Relaxed structures from a DFT study of a vacancy of Se beside a vacancy of Se across the layer in free-standing monolayer 1T-PtSe2

They can include metastable forms and reference structures, such as a clean host or a free molecule. Learned potentials proposed many of the starting structures, and made any amorphous part.

A slab (Pt64Se126, charge -1, net moment 1 μB), relaxed in r2SCAN+rVV10:
190
Lattice="29.4756 0 0 -14.7378 25.5266 0 0 0 19" pbc="T T F"
Se 23.995 1.072 8.14
Se 27.752 1.071 8.146
Se 0.052 4.148 8.144
Se 25.796 4.252 8.142
Se -1.826 7.402 8.139
Se 1.849 7.396 8.134
Se 0.003 10.608 8.123
Se 3.693 10.607 8.144
Se -1.849 13.813 8.124
Se 1.847 13.81 8.116
Se 5.539 13.812 8.147
Se -3.701 17.017 8.133
Se -0.004 17.013 8.107
Se 3.694 17.012 8.113
Se 7.388 17.015 8.147
Se -5.552 20.22 8.149
Se -1.855 20.216 8.119
Se 1.844 20.214 8.107
Se 5.543 20.213 8.116
Se 9.24 20.216 8.145
Se -3.707 23.415 8.149
Se -0.007 23.414 8.133
Se 3.693 23.413 8.124
Se 7.395 23.411 8.124
Se 11.1 23.418 8.134
Se 5.439 1.07 8.212
Se 9.17 1.075 8.196
Se 12.881 1.08 8.179
Se 16.579 1.079 8.167
Se 20.279 1.079 8.153
Se 3.647 4.182 8.189
Se 7.332 4.238 8.226
Se 11.029 4.255 8.225
Se 14.73 4.264 8.216
Se 18.428 4.263 8.203
Se 22.127 4.254 8.185
Se 5.506 7.4 8.199
Se 9.194 7.428 8.232
Se 12.886 7.444 8.244
Se 16.578 7.449 8.24
Se 20.271 7.442 8.22
Se 23.96 7.428 8.185
Se -3.691 10.616 8.152
Se 7.372 10.614 8.194
Se 11.054 10.628 8.234
Se 18.418 10.636 8.24
Se 22.102 10.627 8.203
Se -5.541 13.82 8.167
Se 9.223 13.82 8.195
Se 12.903 13.83 8.234
Se 16.577 13.836 8.245
Se 20.252 13.829 8.216
Se -7.391 17.023 8.179
Se 11.074 17.026 8.194
Se 14.744 17.041 8.232
Se 18.41 17.038 8.226
Se -9.242 20.238 8.196
Se 12.925 20.249 8.199
Se 16.576 20.249 8.226
Se -7.407 23.421 8.171
Se -11.103 23.472 8.213
Se 14.782 23.469 8.191
Se 14.736 10.637 8.251
Pt 25.86 0.018 9.448
Pt -1.768 3.148 9.424
Pt 0.019 6.313 9.447
Pt 0.001 12.745 9.439
Pt -1.844 15.949 9.44
Pt 1.843 15.948 9.43
Pt -0.001 19.146 9.429
Pt 3.691 19.147 9.431
Pt 1.846 22.339 9.44
Pt 5.544 22.344 9.44
Pt 7.316 0.01 9.513
Pt 11.032 0.004 9.494
Pt 14.733 0.002 9.481
Pt 18.435 0.002 9.469
Pt 22.139 0.007 9.457
Pt 0.084 0.145 9.503
Pt 1.759 3.046 9.5
Pt 9.179 3.184 9.544
Pt 12.883 3.188 9.531
Pt 16.584 3.189 9.519
Pt 20.285 3.187 9.506
Pt 24.002 3.181 9.488
Pt -3.649 6.341 9.487
Pt 3.643 6.309 9.5
Pt 7.338 6.36 9.548
Pt 18.431 6.377 9.547
Pt 22.13 6.368 9.524
Pt -1.832 9.541 9.456
Pt 1.839 9.535 9.452
Pt 5.511 9.545 9.5
Pt -5.513 9.556 9.506
Pt 9.199 9.562 9.545
Pt 20.273 9.567 9.547
Pt 3.682 12.747 9.455
Pt -7.365 12.76 9.519
Pt -3.68 12.751 9.469
Pt 7.364 12.755 9.5
Pt 11.05 12.765 9.545
Pt -9.215 15.966 9.531
Pt -5.53 15.957 9.481
Pt 5.53 15.952 9.455
Pt 9.216 15.963 9.5
Pt 12.899 15.97 9.545
Pt -11.064 19.176 9.544
Pt -7.383 19.161 9.494
Pt -3.693 19.15 9.453
Pt 7.382 19.155 9.455
Pt 11.069 19.172 9.5
Pt 14.741 19.182 9.548
Pt -5.55 22.349 9.476
Pt -1.851 22.34 9.453
Pt -9.246 22.377 9.513
Pt 9.242 22.357 9.452
Pt 12.937 22.408 9.5
Pt 3.61 0.043 9.577
Pt 5.458 3.172 9.552
Pt 11.036 6.373 9.56
Pt 14.734 6.378 9.56
Pt 12.89 9.57 9.569
Pt 16.581 9.572 9.571
Pt 14.737 12.77 9.57
Pt 18.424 12.768 9.56
Pt 16.579 15.973 9.561
Pt -12.914 22.404 9.553
Se 1.844 18.08 10.749
Se 11.039 2.111 10.847
Se 14.739 2.111 10.833
Se 18.437 2.111 10.821
Se 22.147 2.115 10.804
Se 25.879 2.121 10.788
Se -1.793 5.246 10.788
Se 1.798 5.247 10.809
Se 23.987 5.296 10.829
Se -3.654 8.48 10.804
Se 0.004 8.469 10.774
Se 3.655 8.468 10.801
Se -5.505 11.695 10.821
Se -1.83 11.679 10.774
Se 1.836 11.677 10.768
Se 5.506 11.692 10.807
Se -7.354 14.898 10.833
Se -3.672 14.889 10.784
Se 0.003 14.882 10.756
Se 3.677 14.887 10.767
Se 7.357 14.898 10.806
Se -9.204 18.101 10.848
Se -5.522 18.091 10.797
Se -1.838 18.081 10.76
Se 5.526 18.09 10.767
Se 9.208 18.103 10.807
Se -7.38 21.289 10.815
Se -3.691 21.276 10.78
Se 0.002 21.269 10.76
Se 3.694 21.274 10.756
Se 7.386 21.289 10.768
Se 11.074 21.318 10.801
Se -5.547 24.464 10.815
Se -1.848 24.454 10.796
Se 1.85 24.453 10.784
Se 5.551 24.462 10.775
Se 9.248 24.479 10.775
Se 12.934 24.536 10.81
Se 3.566 2.12 10.855
Se 7.323 2.119 10.86
Se 5.481 5.299 10.866
Se 9.185 5.306 10.876
Se 12.887 5.305 10.875
Se 16.587 5.303 10.867
Se 20.287 5.302 10.851
Se 7.34 8.501 10.856
Se 11.037 8.504 10.884
Se 14.736 8.503 10.893
Se 18.435 8.502 10.881
Se 22.132 8.498 10.851
Se 9.192 11.703 10.854
Se 12.886 11.705 10.887
Se 16.584 11.704 10.893
Se 20.281 11.701 10.867
Se 11.041 14.905 10.854
Se 14.734 14.907 10.885
Se 18.43 14.904 10.876
Se 12.888 18.11 10.856
Se 16.578 18.11 10.877
Se -11.069 21.316 10.861
Se 14.731 21.321 10.867
Se -9.216 24.466 10.858
Se -12.947 24.569 10.857

A slab (Pt25Se48, charge -2), relaxed in r2SCAN+rVV10:
73
Lattice="18.4222 0 0 -9.2111 15.9541 0 0 0 19" pbc="T T F"
Se 14.706 4.274 8.139
Se -0.001 10.631 8.136
Se 1.85 13.834 8.134
Se 5.565 13.84 8.148
Se 9.249 13.811 8.149
Se 5.448 1.064 8.206
Se 9.189 1.081 8.177
Se 12.93 1.078 8.155
Se 16.704 1.069 8.181
Se 0.051 4.176 8.175
Se 3.669 4.21 8.183
Se 7.361 4.245 8.222
Se 11.039 4.252 8.213
Se -1.841 7.417 8.153
Se 1.849 7.416 8.152
Se 5.519 7.406 8.194
Se 9.207 7.439 8.23
Se 12.886 7.449 8.208
Se -3.713 10.644 8.174
Se 3.707 10.625 8.154
Se 11.056 10.631 8.212
Se 7.399 10.655 8.189
Se -1.865 13.839 8.16
Se -5.565 13.879 8.202
Pt -1.769 3.162 9.443
Pt 7.333 0.003 9.496
Pt 11.066 0.006 9.462
Pt 14.793 0.013 9.464
Pt 0.062 0.073 9.5
Pt 1.781 3.112 9.498
Pt 5.474 3.173 9.537
Pt 9.202 3.18 9.539
Pt 12.937 3.184 9.505
Pt 0.013 6.345 9.468
Pt 3.652 6.328 9.503
Pt -3.659 6.353 9.503
Pt 7.354 6.368 9.543
Pt 11.059 6.374 9.543
Pt -5.522 9.576 9.534
Pt -1.842 9.564 9.463
Pt 1.846 9.559 9.46
Pt 5.529 9.57 9.498
Pt 9.213 9.581 9.538
Pt -7.376 12.795 9.529
Pt -3.704 12.787 9.495
Pt -0.001 12.767 9.456
Pt 3.704 12.772 9.456
Pt 7.406 12.813 9.496
Pt 3.618 0.024 9.555
Se 3.563 2.115 10.818
Se 7.339 2.108 10.846
Se 11.08 2.106 10.823
Se 14.821 2.122 10.794
Se -1.797 5.262 10.796
Se 12.924 5.302 10.84
Se -3.651 8.496 10.823
Se 0.002 8.511 10.786
Se 3.66 8.486 10.808
Se 7.351 8.516 10.844
Se -5.523 11.723 10.844
Se -1.828 11.691 10.79
Se 1.851 11.701 10.769
Se 5.538 11.732 10.804
Se 9.21 11.724 10.846
Se 0.018 14.888 10.788
Se 3.696 14.895 10.779
Se 7.385 14.927 10.819
Se -7.415 14.965 10.823
Se 1.808 5.334 10.853
Se 5.492 5.301 10.852
Se 9.208 5.308 10.866
Se 11.06 8.51 10.863
Se -3.646 14.865 10.862

A slab (Pt25Se48, charge -2), relaxed in rev-vdW-DF2:
73
Lattice="18.5935 0 0 -9.2967 16.1024 0 0 0 19" pbc="T T F"
Se -0.004 10.733 8.137
Se 9.329 13.943 8.147
Se 1.862 13.963 8.136
Se 5.61 13.971 8.15
Se 5.494 1.079 8.198
Se 9.269 1.093 8.175
Se 13.046 1.087 8.158
Se 16.849 1.073 8.182
Se 0.053 4.216 8.176
Se 3.715 4.26 8.17
Se 7.434 4.288 8.216
Se 11.146 4.292 8.21
Se 14.862 4.302 8.152
Se -1.857 7.487 8.156
Se 1.862 7.486 8.153
Se 5.566 7.471 8.19
Se 9.293 7.512 8.226
Se 13.01 7.519 8.206
Se -3.749 10.749 8.172
Se 3.739 10.725 8.158
Se 11.158 10.731 8.208
Se 7.47 10.763 8.186
Se -5.623 14.016 8.194
Se -1.885 13.971 8.158
Pt -1.786 3.187 9.445
Pt 7.396 0.007 9.493
Pt 11.162 0.009 9.463
Pt 14.923 0.012 9.47
Pt 0.053 0.071 9.499
Pt 1.802 3.148 9.499
Pt 5.529 3.208 9.531
Pt 9.29 3.212 9.537
Pt 13.057 3.214 9.507
Pt -3.692 6.411 9.505
Pt 0.012 6.406 9.472
Pt 3.685 6.387 9.502
Pt 7.423 6.431 9.539
Pt 11.162 6.435 9.54
Pt 1.86 9.65 9.462
Pt -5.574 9.667 9.533
Pt -1.863 9.656 9.464
Pt 5.578 9.661 9.498
Pt 9.297 9.673 9.536
Pt -7.448 12.918 9.525
Pt -3.744 12.911 9.493
Pt -0.006 12.888 9.459
Pt 3.733 12.892 9.46
Pt 7.471 12.936 9.497
Pt 3.646 0.033 9.554
Se 3.601 2.146 10.818
Se 7.407 2.134 10.843
Se 11.183 2.129 10.825
Se 14.959 2.142 10.803
Se -1.813 5.307 10.804
Se 13.042 5.353 10.842
Se -3.688 8.575 10.825
Se -0.002 8.592 10.79
Se 3.687 8.56 10.811
Se 7.417 8.599 10.84
Se -5.58 11.835 10.841
Se -1.853 11.803 10.792
Se 1.864 11.81 10.773
Se 5.589 11.849 10.808
Se 9.295 11.837 10.845
Se -3.703 15.018 10.849
Se 0.01 15.031 10.791
Se 3.721 15.034 10.785
Se -7.491 15.107 10.821
Se 7.438 15.06 10.833
Se 1.826 5.385 10.855
Se 5.545 5.352 10.85
Se 9.294 5.361 10.864
Se 11.161 8.59 10.861

A slab (Pt64Se126, charge -2), relaxed in r2SCAN+rVV10:
190
Lattice="29.4756 0 0 -14.7378 25.5266 0 0 0 19" pbc="T T F"
Se 23.992 1.075 8.147
Se 25.762 4.274 8.124
Se -1.833 7.412 8.144
Se 1.847 7.407 8.145
Se 0.001 10.615 8.131
Se 3.694 10.614 8.149
Se -1.85 13.816 8.129
Se 1.847 13.814 8.122
Se 5.539 13.815 8.149
Se -3.699 17.016 8.135
Se -0.002 17.015 8.111
Se 3.694 17.014 8.118
Se 7.387 17.014 8.149
Se -5.548 20.216 8.149
Se -1.852 20.215 8.12
Se 1.846 20.214 8.11
Se 5.543 20.213 8.12
Se 9.239 20.212 8.148
Se -3.703 23.414 8.148
Se -0.005 23.414 8.134
Se 3.694 23.413 8.128
Se 7.394 23.412 8.129
Se 11.097 23.419 8.141
Se 5.442 1.063 8.216
Se 9.174 1.076 8.192
Se 12.886 1.082 8.174
Se 16.58 1.08 8.167
Se 20.275 1.083 8.155
Se 27.755 1.068 8.173
Se 0.052 4.174 8.164
Se 3.667 4.202 8.18
Se 7.34 4.242 8.219
Se 11.032 4.256 8.221
Se 14.731 4.264 8.213
Se 18.426 4.264 8.203
Se 22.121 4.257 8.187
Se 5.508 7.404 8.196
Se 9.196 7.43 8.228
Se 12.887 7.443 8.239
Se 16.577 7.448 8.236
Se 20.268 7.442 8.22
Se 23.951 7.434 8.185
Se -3.699 10.623 8.154
Se 7.378 10.62 8.187
Se 11.055 10.627 8.227
Se 14.736 10.634 8.243
Se 18.416 10.634 8.235
Se 22.098 10.629 8.202
Se -5.542 13.82 8.167
Se 9.223 13.82 8.191
Se 12.903 13.826 8.226
Se 16.577 13.83 8.237
Se 20.252 13.825 8.212
Se -7.389 17.015 8.174
Se 11.072 17.018 8.188
Se 14.743 17.031 8.224
Se 18.411 17.028 8.218
Se -9.239 20.228 8.191
Se 12.922 20.238 8.194
Se 16.58 20.226 8.212
Se -7.403 23.417 8.172
Se 14.783 23.406 8.156
Se -11.092 23.46 8.213
Pt -1.765 3.157 9.434
Pt 0.001 12.75 9.447
Pt -1.843 15.952 9.445
Pt 1.844 15.951 9.437
Pt 0 19.147 9.434
Pt 3.691 19.148 9.436
Pt 1.846 22.34 9.444
Pt 5.544 22.344 9.444
Pt 7.319 0.007 9.51
Pt 11.036 0.002 9.491
Pt 14.734 0.002 9.481
Pt 18.435 0.003 9.472
Pt 22.136 0.008 9.461
Pt 25.853 0.019 9.458
Pt 0.06 0.082 9.503
Pt 1.778 3.107 9.497
Pt 5.463 3.171 9.545
Pt 9.181 3.183 9.54
Pt 12.883 3.188 9.528
Pt 16.584 3.189 9.519
Pt 20.281 3.189 9.509
Pt 24 3.184 9.492
Pt -3.654 6.348 9.489
Pt 0.011 6.334 9.459
Pt 3.641 6.314 9.503
Pt 7.338 6.362 9.544
Pt 18.429 6.378 9.546
Pt 22.126 6.371 9.526
Pt 1.839 9.544 9.46
Pt -5.518 9.562 9.508
Pt -1.836 9.552 9.461
Pt 5.514 9.552 9.5
Pt 9.199 9.563 9.541
Pt 20.27 9.567 9.545
Pt -7.366 12.76 9.518
Pt -3.681 12.755 9.472
Pt 3.682 12.752 9.461
Pt 7.364 12.756 9.5
Pt 11.05 12.764 9.54
Pt -9.214 15.962 9.528
Pt -5.53 15.957 9.482
Pt 5.53 15.954 9.46
Pt 9.216 15.962 9.5
Pt 12.898 15.965 9.539
Pt -3.69 19.15 9.455
Pt -11.059 19.166 9.538
Pt -7.378 19.156 9.492
Pt 7.381 19.155 9.459
Pt 11.066 19.165 9.5
Pt 14.741 19.173 9.539
Pt -5.546 22.347 9.475
Pt -1.849 22.34 9.454
Pt -12.906 22.384 9.539
Pt -9.241 22.369 9.511
Pt 9.242 22.356 9.456
Pt 12.939 22.403 9.497
Pt 3.608 0.033 9.566
Pt 11.036 6.373 9.556
Pt 14.734 6.378 9.556
Pt 12.889 9.569 9.564
Pt 16.58 9.571 9.566
Pt 14.736 12.767 9.563
Pt 18.423 12.766 9.555
Pt 16.579 15.967 9.553
Se 3.56 2.122 10.828
Se 11.043 2.107 10.845
Se 14.738 2.11 10.833
Se 18.431 2.108 10.826
Se 22.144 2.115 10.809
Se 25.876 2.128 10.786
Se -1.802 5.258 10.786
Se 1.796 5.316 10.847
Se 23.984 5.301 10.829
Se -3.657 8.489 10.807
Se 0.001 8.492 10.787
Se 3.659 8.479 10.805
Se -5.506 11.703 10.826
Se -1.831 11.689 10.782
Se 1.837 11.686 10.776
Se 5.508 11.699 10.812
Se -7.354 14.898 10.833
Se -3.672 14.893 10.788
Se 0.003 14.888 10.763
Se 3.677 14.891 10.774
Se 7.357 14.898 10.809
Se -9.196 18.095 10.846
Se -5.518 18.089 10.798
Se -1.836 18.083 10.765
Se 1.844 18.083 10.757
Se 5.525 18.09 10.773
Se 9.202 18.098 10.813
Se -7.371 21.282 10.815
Se -3.688 21.275 10.78
Se 0.003 21.269 10.764
Se 3.693 21.274 10.761
Se 7.384 21.287 10.772
Se 11.071 21.311 10.803
Se -12.948 24.544 10.835
Se -5.541 24.46 10.814
Se -1.846 24.453 10.797
Se 1.849 24.453 10.787
Se 5.548 24.461 10.779
Se 9.239 24.474 10.783
Se 12.91 24.513 10.823
Se 7.326 2.116 10.855
Se 5.482 5.299 10.86
Se 9.187 5.306 10.872
Se 12.886 5.304 10.872
Se 16.585 5.304 10.866
Se 20.283 5.303 10.852
Se 7.341 8.505 10.852
Se 11.037 8.504 10.88
Se 14.734 8.504 10.89
Se 18.432 8.503 10.88
Se 22.128 8.501 10.851
Se 9.193 11.703 10.851
Se 12.886 11.704 10.882
Se 16.582 11.703 10.889
Se 20.279 11.701 10.865
Se 11.041 14.903 10.851
Se 14.733 14.903 10.878
Se 18.43 14.902 10.871
Se 12.886 18.104 10.85
Se 16.579 18.102 10.869
Se -11.062 21.304 10.855
Se 14.734 21.31 10.854
Se -9.179 24.441 10.878
